Relaxed structures from a DFT study of EtOH adsorbed on β-Si3N4(0001) with 6.0 OH and 6.0 NH per nm²

They can include metastable forms and reference structures, such as a clean host or a free molecule. Learned potentials proposed many of the starting structures, and made any amorphous part.

A slab (C2H42N60O10Si45), relaxed in r2SCAN+rVV10 with the first 60 atoms held:
159
Lattice="13.1581 0 0 -6.5791 11.3953 0 0 0 29" pbc="T T F"
H 10.907 0.976 5
H 6.859 1.361 5
H 1.971 1.461 5
H 4.328 4.775 5
H 0.28 5.159 5
H 8.55 5.26 5
H -2.251 8.573 5
H 6.859 8.957 5
H 1.971 9.058 5
H 4.546 1.866 5.36
H -0.657 2.727 5.36
H 9.268 3.005 5.359
H -2.033 5.664 5.36
H 5.922 6.525 5.36
H 2.689 6.803 5.359
H 4.546 9.463 5.36
H -0.657 10.323 5.36
H -3.89 10.602 5.359
N 8.772 0 6.197
Si 10.487 0.212 6.197
Si 7.731 1.379 6.197
Si 1.52 2.207 6.197
N -0.203 2.392 6.197
N 4.609 2.426 6.197
N 8.752 2.779 6.197
N 2.193 3.798 6.197
Si 3.908 4.011 6.197
Si 1.152 5.177 6.197
Si 8.099 6.006 6.197
N -1.97 6.225 6.197
N 6.376 6.191 6.197
N 2.173 6.577 6.197
N -4.386 7.597 6.197
Si -2.672 7.809 6.197
Si 7.731 8.975 6.197
Si 1.52 9.804 6.197
N -0.203 9.989 6.197
N 4.609 10.023 6.197
N -4.406 10.375 6.197
N 4.386 0 7.649
N 10.985 1.02 7.649
N 1.97 1.372 7.649
N 6.782 1.406 7.649
Si 5.059 1.591 7.649
Si -1.152 2.42 7.649
Si 9.251 3.586 7.649
N -2.193 3.799 7.649
N 4.406 4.818 7.649
N 0.203 5.205 7.649
N 8.549 5.171 7.649
Si -1.52 5.389 7.649
Si 5.427 6.218 7.649
Si 2.672 7.384 7.649
N 4.386 7.597 7.649
N -2.173 8.617 7.649
N 1.97 8.969 7.649
N 6.782 9.003 7.649
Si 5.059 9.188 7.649
Si -1.152 10.017 7.649
Si -3.908 11.183 7.649
N 8.773 0 9.125
Si 10.495 0.197 9.101
Si 7.741 1.391 9.096
Si 1.502 2.209 9.096
N -0.223 2.396 9.102
N 4.609 2.409 9.099
N 8.761 2.794 9.1
N 2.19 3.798 9.117
Si 3.909 4 9.101
Si 1.16 5.19 9.097
Si 8.089 6.012 9.097
N -1.961 6.21 9.099
N 6.36 6.188 9.102
N 2.189 6.588 9.101
N -4.386 7.603 9.111
Si -2.666 7.796 9.096
Si 7.738 8.988 9.098
Si 1.507 9.805 9.099
N -0.218 9.995 9.098
N 4.611 10.002 9.101
N -4.395 10.389 9.098
N 1.942 1.375 10.547
N 6.791 1.412 10.544
Si 5.073 1.577 10.55
N 8.559 5.198 10.541
N -2.155 8.59 10.545
N 6.797 9.031 10.549
N 10.995 0.992 10.554
Si -1.172 2.406 10.566
Si 9.242 3.614 10.563
N 4.41 4.787 10.559
N 0.223 5.231 10.55
Si -1.501 5.387 10.563
Si 5.428 6.19 10.576
Si 2.675 7.399 10.564
N 1.944 8.969 10.553
Si 5.078 9.18 10.567
Si -1.163 10.001 10.558
Si -3.921 11.197 10.562
N -2.191 3.802 10.66
N 4.394 7.588 10.668
N -2.198 11.389 10.659
N 8.737 2.729 11.932
Si 10.465 0.23 12.026
Si 7.736 1.363 12.002
Si 1.528 2.217 12.01
N -0.172 2.418 11.972
N 4.566 2.416 11.982
Si 3.899 4.01 12.026
Si 1.158 5.153 12.012
Si 8.137 6.02 12.014
N -2.002 6.246 11.975
N 6.444 6.182 11.95
N 2.191 6.525 11.972
Si -2.682 7.823 12.012
Si 7.726 8.951 12.016
Si 1.537 9.811 12.019
N -0.167 10.017 11.967
N 4.558 10.043 11.966
N -4.408 10.335 11.972
N 2.196 3.792 12.128
N -4.373 7.612 12.117
N 8.764 -0.001 12.165
H 4.016 1.8 12.584
H -0.479 3.129 12.635
H -2.463 5.624 12.639
H 2.956 6.452 12.641
H 4.112 9.42 12.638
H -3.631 10.23 12.624
H -0.479 10.723 12.632
H 9.343 2.873 12.732
H 6.032 6.667 12.741
H 5.895 1.887 13.006
H 1.883 0.431 13.216
H -0.551 5.753 13.232
H 1.859 8.023 13.235
H -1.304 8.994 13.241
O 10.936 1.069 13.342
O 2.064 1.382 13.31
O 6.709 1.399 13.293
H 11.849 1.386 13.26
O 0.181 5.12 13.32
O 8.705 5.235 13.323
O -2.223 8.693 13.318
O 6.763 8.924 13.333
O 2.043 8.972 13.325
H 6.036 9.561 13.262
O 4.346 4.834 13.357
H 5.232 4.623 13.705
H 8.057 4.638 13.757
H 6.84 2.915 14.394
O 6.747 3.874 14.549
H 7.325 6.208 15.633
H 5.57 5.96 15.708
C 6.731 4.165 15.964
C 6.529 5.65 16.129
H 5.922 3.599 16.433
H 7.681 3.844 16.404
H 6.534 5.913 17.187

A slab (C2H42N60O10Si45), relaxed in r2SCAN+rVV10 with the first 60 atoms held:
159
Lattice="13.1581 0 0 -6.5791 11.3953 0 0 0 29" pbc="T T F"
H 10.907 0.976 5
H 6.859 1.361 5
H 1.971 1.461 5
H 4.328 4.775 5
H 0.28 5.159 5
H 8.55 5.26 5
H -2.251 8.573 5
H 6.859 8.957 5
H 1.971 9.058 5
H 4.546 1.866 5.36
H -0.657 2.727 5.36
H 9.268 3.005 5.359
H -2.033 5.664 5.36
H 5.922 6.525 5.36
H 2.689 6.803 5.359
H 4.546 9.463 5.36
H -0.657 10.323 5.36
H -3.89 10.602 5.359
N 8.772 0 6.197
Si 10.487 0.212 6.197
Si 7.731 1.379 6.197
Si 1.52 2.207 6.197
N -0.203 2.392 6.197
N 4.609 2.426 6.197
N 8.752 2.779 6.197
N 2.193 3.798 6.197
Si 3.908 4.011 6.197
Si 1.152 5.177 6.197
Si 8.099 6.006 6.197
N -1.97 6.225 6.197
N 6.376 6.191 6.197
N 2.173 6.577 6.197
N -4.386 7.597 6.197
Si -2.672 7.809 6.197
Si 7.731 8.975 6.197
Si 1.52 9.804 6.197
N -0.203 9.989 6.197
N 4.609 10.023 6.197
N -4.406 10.375 6.197
N 4.386 0 7.649
N 10.985 1.02 7.649
N 1.97 1.372 7.649
N 6.782 1.406 7.649
Si 5.059 1.591 7.649
Si -1.152 2.42 7.649
Si 9.251 3.586 7.649
N -2.193 3.799 7.649
N 4.406 4.818 7.649
N 0.203 5.205 7.649
N 8.549 5.171 7.649
Si -1.52 5.389 7.649
Si 5.427 6.218 7.649
Si 2.672 7.384 7.649
N 4.386 7.597 7.649
N -2.173 8.617 7.649
N 1.97 8.969 7.649
N 6.782 9.003 7.649
Si 5.059 9.188 7.649
Si -1.152 10.017 7.649
Si -3.908 11.183 7.649
N 8.773 0 9.125
Si 10.495 0.197 9.101
Si 7.741 1.39 9.095
Si 1.501 2.209 9.096
N -0.224 2.396 9.102
N 4.608 2.409 9.098
N 8.761 2.794 9.101
N 2.19 3.798 9.117
Si 3.909 4 9.101
Si 1.16 5.19 9.098
Si 8.089 6.012 9.099
N -1.961 6.21 9.099
N 6.36 6.187 9.102
N 2.189 6.588 9.101
N -4.386 7.603 9.11
Si -2.666 7.795 9.096
Si 7.738 8.988 9.098
Si 1.507 9.805 9.099
N -0.218 9.995 9.098
N 4.61 10.002 9.101
N -4.395 10.389 9.098
N 1.943 1.375 10.547
N 6.79 1.41 10.541
Si 5.072 1.576 10.548
N 8.559 5.198 10.544
N -2.155 8.59 10.545
N 6.797 9.031 10.548
N 10.994 0.992 10.554
Si -1.172 2.406 10.566
Si 9.242 3.614 10.564
N 4.411 4.786 10.56
N 0.222 5.231 10.551
Si -1.501 5.387 10.564
Si 5.428 6.19 10.576
Si 2.675 7.399 10.564
N 1.944 8.969 10.552
Si 5.078 9.18 10.567
Si -1.164 10 10.558
Si -3.921 11.197 10.562
N -2.192 3.801 10.661
N 4.394 7.588 10.668
N -2.199 11.389 10.658
N 8.733 2.729 11.931
Si 10.465 0.23 12.026
Si 7.737 1.361 11.998
Si 1.529 2.217 12.01
N -0.172 2.417 11.972
N 4.566 2.414 11.982
Si 3.9 4.009 12.026
Si 1.159 5.153 12.012
Si 8.136 6.019 12.019
N -2.002 6.246 11.975
N 6.443 6.183 11.953
N 2.191 6.525 11.972
Si -2.684 7.823 12.012
Si 7.725 8.951 12.015
Si 1.537 9.81 12.018
N -0.167 10.017 11.966
N 4.557 10.043 11.965
N -4.408 10.336 11.972
N 2.196 3.792 12.129
N -4.375 7.613 12.115
N 2.185 11.393 12.164
H 4.011 1.799 12.581
H -0.48 3.126 12.637
H -2.46 5.626 12.643
H 2.957 6.453 12.641
H 4.112 9.42 12.639
H -3.631 10.229 12.624
H -0.48 10.719 12.634
H 9.325 2.888 12.739
H 6.032 6.676 12.738
H 5.884 1.873 12.993
H 1.884 0.432 13.219
H -0.549 5.754 13.236
H 1.859 8.023 13.236
H -1.304 8.991 13.242
O 10.936 1.067 13.343
O 2.066 1.384 13.311
O 6.707 1.401 13.287
H 11.849 1.383 13.263
O 0.182 5.119 13.321
O 8.709 5.236 13.326
O -2.224 8.694 13.317
O 6.761 8.927 13.33
O 2.042 8.973 13.326
H 6.034 9.565 13.258
O 4.349 4.832 13.357
H 5.244 4.626 13.691
H 8.059 4.697 13.825
H 6.848 2.944 14.27
O 6.726 3.87 14.557
H 4.384 3.29 15.767
H 5.499 1.936 16.029
C 6.45 3.869 15.975
H 6.241 4.909 16.23
C 5.279 2.97 16.302
H 7.352 3.563 16.512
H 5.07 2.998 17.372

A slab (C2H42N60O10Si45), relaxed in r2SCAN+rVV10 with the first 60 atoms held:
159
Lattice="13.1581 0 0 -6.5791 11.3953 0 0 0 29" pbc="T T F"
H 10.907 0.976 5
H 6.859 1.361 5
H 1.971 1.461 5
H 4.328 4.775 5
H 0.28 5.159 5
H 8.55 5.26 5
H -2.251 8.573 5
H 6.859 8.957 5
H 1.971 9.058 5
H 4.546 1.866 5.36
H -0.657 2.727 5.36
H 9.268 3.005 5.359
H -2.033 5.664 5.36
H 5.922 6.525 5.36
H 2.689 6.803 5.359
H 4.546 9.463 5.36
H -0.657 10.323 5.36
H -3.89 10.602 5.359
N 8.772 0 6.197
Si 10.487 0.212 6.197
Si 7.731 1.379 6.197
Si 1.52 2.207 6.197
N -0.203 2.392 6.197
N 4.609 2.426 6.197
N 8.752 2.779 6.197
N 2.193 3.798 6.197
Si 3.908 4.011 6.197
Si 1.152 5.177 6.197
Si 8.099 6.006 6.197
N -1.97 6.225 6.197
N 6.376 6.191 6.197
N 2.173 6.577 6.197
N -4.386 7.597 6.197
Si -2.672 7.809 6.197
Si 7.731 8.975 6.197
Si 1.52 9.804 6.197
N -0.203 9.989 6.197
N 4.609 10.023 6.197
N -4.406 10.375 6.197
N 4.386 0 7.649
N 10.985 1.02 7.649
N 1.97 1.372 7.649
N 6.782 1.406 7.649
Si 5.059 1.591 7.649
Si -1.152 2.42 7.649
Si 9.251 3.586 7.649
N -2.193 3.799 7.649
N 4.406 4.818 7.649
N 0.203 5.205 7.649
N 8.549 5.171 7.649
Si -1.52 5.389 7.649
Si 5.427 6.218 7.649
Si 2.672 7.384 7.649
N 4.386 7.597 7.649
N -2.173 8.617 7.649
N 1.97 8.969 7.649
N 6.782 9.003 7.649
Si 5.059 9.188 7.649
Si -1.152 10.017 7.649
Si -3.908 11.183 7.649
N 8.774 0.003 9.115
Si 10.494 0.197 9.097
Si 7.738 1.388 9.099
Si 1.504 2.212 9.097
N -0.222 2.399 9.099
N 4.614 2.409 9.1
N 8.758 2.792 9.099
N 2.193 3.8 9.12
Si 3.914 3.996 9.098
Si 1.16 5.191 9.098
Si 8.084 6.006 9.099
N -1.967 6.21 9.1
N 6.358 6.192 9.1
N 2.189 6.588 9.099
N 8.768 7.596 9.119
Si -2.67 7.799 9.107
Si 7.738 8.986 9.099
Si 1.513 9.806 9.095
N -0.216 9.991 9.102
N 4.622 10.008 9.1
N -4.4 10.389 9.098
N 10.995 0.993 10.549
N 0.216 5.228 10.548
N 2.009 8.991 10.53
N 1.94 1.381 10.552
N 6.793 1.409 10.551
Si 5.072 1.574 10.559
Si -1.173 2.408 10.558
Si 9.234 3.599 10.566
N 4.419 4.788 10.552
N 8.516 5.172 10.552
Si -1.508 5.384 10.561
Si 5.42 6.198 10.566
Si 2.68 7.407 10.555
N -2.187 8.597 10.568
N 6.804 9.027 10.555
Si 5.082 9.185 10.565
Si -1.162 9.993 10.566
Si -3.916 11.205 10.556
N -2.199 11.389 10.637
N 10.955 3.796 10.658
N 4.399 7.593 10.665
N -0.144 9.954 11.932
Si 10.467 0.222 12.015
Si 7.714 1.336 12.022
Si 1.522 2.229 12.012
N -0.179 2.432 11.965
N 4.556 2.433 11.967
N 8.741 2.719 11.967
Si 3.886 4.014 12.015
Si 1.15 5.169 12.013
Si 8.118 6.016 12.019
N -2.024 6.228 11.966
N 6.412 6.213 11.977
N 2.182 6.538 11.96
Si -2.68 7.809 12.04
Si 7.74 8.961 12.02
Si 1.544 9.804 12
N 4.573 10.042 11.975
N -4.404 10.343 11.967
N 2.187 3.805 12.143
N -4.388 7.598 12.149
N 2.191 11.388 12.146
H 4.1 1.799 12.626
H 9.51 2.63 12.631
H -0.484 3.149 12.623
H -2.475 5.603 12.633
H 2.947 6.45 12.628
H 6.107 6.933 12.632
H 4.103 9.421 12.633
H -0.601 9.551 12.744
H -3.675 10.4 12.675
H 11.835 1.416 13.233
H 6.035 2.054 13.19
H 8.446 4.23 13.239
H 5.267 5.196 13.231
H 1.847 8.028 13.24
H 6.025 9.567 13.233
H 1.826 0.465 13.263
O 10.923 1.094 13.318
O 2.013 1.412 13.337
O 6.723 1.376 13.331
O 4.355 4.873 13.322
O 0.176 5.138 13.322
O 8.638 5.178 13.321
H -0.542 5.79 13.259
O 6.762 8.94 13.329
O 2.038 8.977 13.318
O -2.078 8.495 13.382
H -2.23 9.405 13.719
H 5.335 0.072 13.756
O -2.092 11.076 14.038
H 3.856 1.19 15.313
H -4.407 10.732 15.303
C 4.173 0.144 15.369
C -3.509 10.673 15.921
H 5.072 0.079 15.988
H -3.196 9.628 15.979
H -3.778 11.004 16.925

A slab (C2H42N60O10Si45), relaxed in r2SCAN+rVV10 with the first 60 atoms held:
159
Lattice="13.1581 0 0 -6.5791 11.3953 0 0 0 29" pbc="T T F"
H 10.907 0.976 5
H 6.859 1.361 5
H 1.971 1.461 5
H 4.328 4.775 5
H 0.28 5.159 5
H 8.55 5.26 5
H -2.251 8.573 5
H 6.859 8.957 5
H 1.971 9.058 5
H 4.546 1.866 5.36
H -0.657 2.727 5.36
H 9.268 3.005 5.359
H -2.033 5.664 5.36
H 5.922 6.525 5.36
H 2.689 6.803 5.359
H 4.546 9.463 5.36
H -0.657 10.323 5.36
H -3.89 10.602 5.359
N 8.772 0 6.197
Si 10.487 0.212 6.197
Si 7.731 1.379 6.197
Si 1.52 2.207 6.197
N -0.203 2.392 6.197
N 4.609 2.426 6.197
N 8.752 2.779 6.197
N 2.193 3.798 6.197
Si 3.908 4.011 6.197
Si 1.152 5.177 6.197
Si 8.099 6.006 6.197
N -1.97 6.225 6.197
N 6.376 6.191 6.197
N 2.173 6.577 6.197
N -4.386 7.597 6.197
Si -2.672 7.809 6.197
Si 7.731 8.975 6.197
Si 1.52 9.804 6.197
N -0.203 9.989 6.197
N 4.609 10.023 6.197
N -4.406 10.375 6.197
N 4.386 0 7.649
N 10.985 1.02 7.649
N 1.97 1.372 7.649
N 6.782 1.406 7.649
Si 5.059 1.591 7.649
Si -1.152 2.42 7.649
Si 9.251 3.586 7.649
N -2.193 3.799 7.649
N 4.406 4.818 7.649
N 0.203 5.205 7.649
N 8.549 5.171 7.649
Si -1.52 5.389 7.649
Si 5.427 6.218 7.649
Si 2.672 7.384 7.649
N 4.386 7.597 7.649
N -2.173 8.617 7.649
N 1.97 8.969 7.649
N 6.782 9.003 7.649
Si 5.059 9.188 7.649
Si -1.152 10.017 7.649
Si -3.908 11.183 7.649
N 8.771 -0.001 9.12
Si 10.492 0.196 9.098
Si 7.738 1.39 9.1
Si 1.506 2.211 9.099
N -0.219 2.395 9.097
N 4.615 2.41 9.1
N 8.762 2.791 9.097
N 2.194 3.801 9.117
Si 3.915 3.997 9.099
Si 1.163 5.191 9.097
Si 8.083 6.008 9.099
N -1.967 6.207 9.095
N 6.357 6.196 9.101
N 2.187 6.593 9.102
N -4.386 7.598 9.123
Si -2.665 7.795 9.099
Si 7.739 8.988 9.1
Si 1.502 9.806 9.1
N -0.223 9.992 9.102
N 4.616 10.003 9.102
N -4.397 10.39 9.1
N 10.996 0.989 10.549
N 0.22 5.231 10.545
Si -1.501 5.375 10.55
N 4.383 0 10.641
N 1.942 1.383 10.555
N 6.8 1.431 10.554
Si 5.077 1.584 10.563
Si -1.168 2.4 10.556
Si 9.244 3.606 10.557
N 10.964 3.792 10.643
N 4.42 4.788 10.554
N 8.518 5.175 10.551
Si 5.414 6.202 10.566
Si 2.663 7.409 10.566
N -2.159 8.584 10.557
N 1.936 8.977 10.556
N 6.805 9.021 10.556
Si 5.084 9.183 10.567
Si -1.17 10.004 10.565
Si -3.917 11.206 10.562
N 4.386 7.597 10.665
Si 10.469 0.22 12.017
Si 7.735 1.368 12.02
Si 1.525 2.227 12.018
N -0.177 2.428 11.963
N 4.559 2.43 11.973
N 8.771 2.735 11.963
Si 3.888 4.01 12.018
Si 1.149 5.165 12.013
Si 8.116 6.016 12.021
N -2.029 6.211 11.952
N 6.412 6.222 11.972
N 2.176 6.54 11.973
Si -2.681 7.793 12.016
Si 7.744 8.965 12.023
Si 1.524 9.822 12.023
N -0.181 10.023 11.978
N 4.568 10.038 11.973
N -4.4 10.339 11.962
N 8.771 0.003 12.149
N 2.188 3.807 12.134
N -4.379 7.598 12.165
H 4.107 1.792 12.631
H 9.542 2.643 12.623
H -0.486 3.139 12.625
H -2.488 5.588 12.615
H 2.948 6.439 12.632
H 6.107 6.937 12.632
H 4.103 9.417 12.634
H -3.682 10.391 12.686
H -0.528 10.703 12.66
H -1.211 8.914 13.138
H 11.847 1.4 13.24
H 6.008 1.952 13.227
H 8.445 4.228 13.238
H 5.266 5.189 13.246
H -0.568 5.759 13.236
H 1.864 8.037 13.241
O 10.931 1.089 13.32
O 6.776 1.367 13.335
O 4.349 4.877 13.323
O 0.166 5.128 13.316
O 8.632 5.177 13.322
O -2.107 8.571 13.335
O 6.763 8.929 13.329
O 2.042 8.988 13.327
H 6.035 9.566 13.251
H 1.922 0.501 13.364
O 2.024 1.46 13.361
O -2.384 11.127 14.133
H -2.357 10.182 14.343
H 4.38 1.528 15.053
C 4.27 0.484 15.353
H 6.369 0.144 15.669
H 3.32 0.404 15.893
C 5.43 0.036 16.212
H -1.269 10.386 16.508
H 5.483 0.635 17.123
